Relaxed crystal structures

LaAu2Bi (P63/mmc), relaxed in r2SCAN+rVV10:
{"group": "P6_3/mmc", "cell": {"a": 4.912, "c": 9.555}, "sites": [["La", "2c", "1/3", "2/3", 0.25], ["Au", "4f", "1/3", "2/3", 0.6043], ["Bi", "2a", 0, 0, 0]]}

CaIn2Bi2 (P63/mmc), relaxed in r2SCAN+rVV10:
{"group": "P6_3/mmc", "cell": {"a": 4.577, "c": 18.604}, "sites": [["Ca", "2a", 0, 0, 0], ["In", "4f", "1/3", "2/3", 0.1748], ["Bi", "4f", "1/3", "2/3", 0.6042]]}

Sc4Bi3Se (Cmmm), relaxed in r2SCAN+rVV10:
{"group": "Cmmm", "cell": {"a": 8.313, "b": 11.714, "c": 4.131}, "sites": [["Sc", "4g", 0.2387, 0, 0], ["Sc", "4j", 0, 0.2436, 0.5], ["Bi", "2c", 0.5, 0, 0.5], ["Bi", "4e", 0.25, 0.25, 0], ["Se", "2d", 0, 0, 0.5]]}

Sc4Bi3Se (R-3m), relaxed in r2SCAN+rVV10:
{"group": "R-3m", "cell": {"a": 4.131, "c": 40.665}, "sites": [["Se", "3a", 0, 0, 0], ["Bi", "3b", 0, 0, 0.5], ["Bi", "6c", 0, 0, 0.2534], ["Sc", "6c", 0, 0, 0.1232], ["Sc", "6c", 0, 0, 0.3697]]}

Tb10In3Bi3 (P-62m), relaxed in r2SCAN+rVV10:
{"group": "P-62m", "cell": {"a": 9.018, "c": 6.602}, "sites": [["Tb", "3f", 0.2377, 0, 0], ["Tb", "3g", 0.7619, 0, 0.5], ["Tb", "4h", "1/3", "2/3", 0.2433], ["In", "3f", 0.6058, 0, 0], ["Bi", "3g", 0.3947, 0, 0.5]]}

CaTi3Bi4 (Fmmm), relaxed in r2SCAN+rVV10:
{"group": "Fmmm", "cell": {"a": 5.913, "b": 10.343, "c": 25.125}, "sites": [["Ca", "8i", 0, 0, 0.1953], ["Ti", "8i", 0, 0, 0.4092], ["Ti", "16j", 0.25, 0.25, 0.0938], ["Bi", "8h", 0, 0.3304, 0], ["Bi", "8i", 0, 0, 0.0683], ["Bi", "16m", 0, 0.1604, 0.3146]]}

Sr2Au3Bi (Fmmm), relaxed in r2SCAN+rVV10:
{"group": "Fmmm", "cell": {"a": 8.106, "b": 9.698, "c": 16.585}, "sites": [["Sr", "8f", 0.25, 0.25, 0.25], ["Sr", "8g", 0.2356, 0, 0], ["Au", "8i", 0, 0, 0.1647], ["Au", "16m", 0, 0.2436, 0.0826], ["Bi", "8i", 0, 0, 0.336]]}

Sr2Au3Bi (P21/m), relaxed in r2SCAN+rVV10:
{"group": "P2_1/m", "cell": {"a": 7.676, "b": 4.828, "c": 8.44, "beta": 90.33}, "sites": [["Sr", "2e", 0.4956, 0.25, 0.7726], ["Sr", "2e", 0.0087, 0.25, 0.698], ["Bi", "2e", 0.2047, 0.25, 0.0898], ["Au", "2e", 0.7895, 0.25, 0.094], ["Au", "2e", 0.2928, 0.25, 0.4205], ["Au", "2e", 0.7111, 0.25, 0.4167]]}
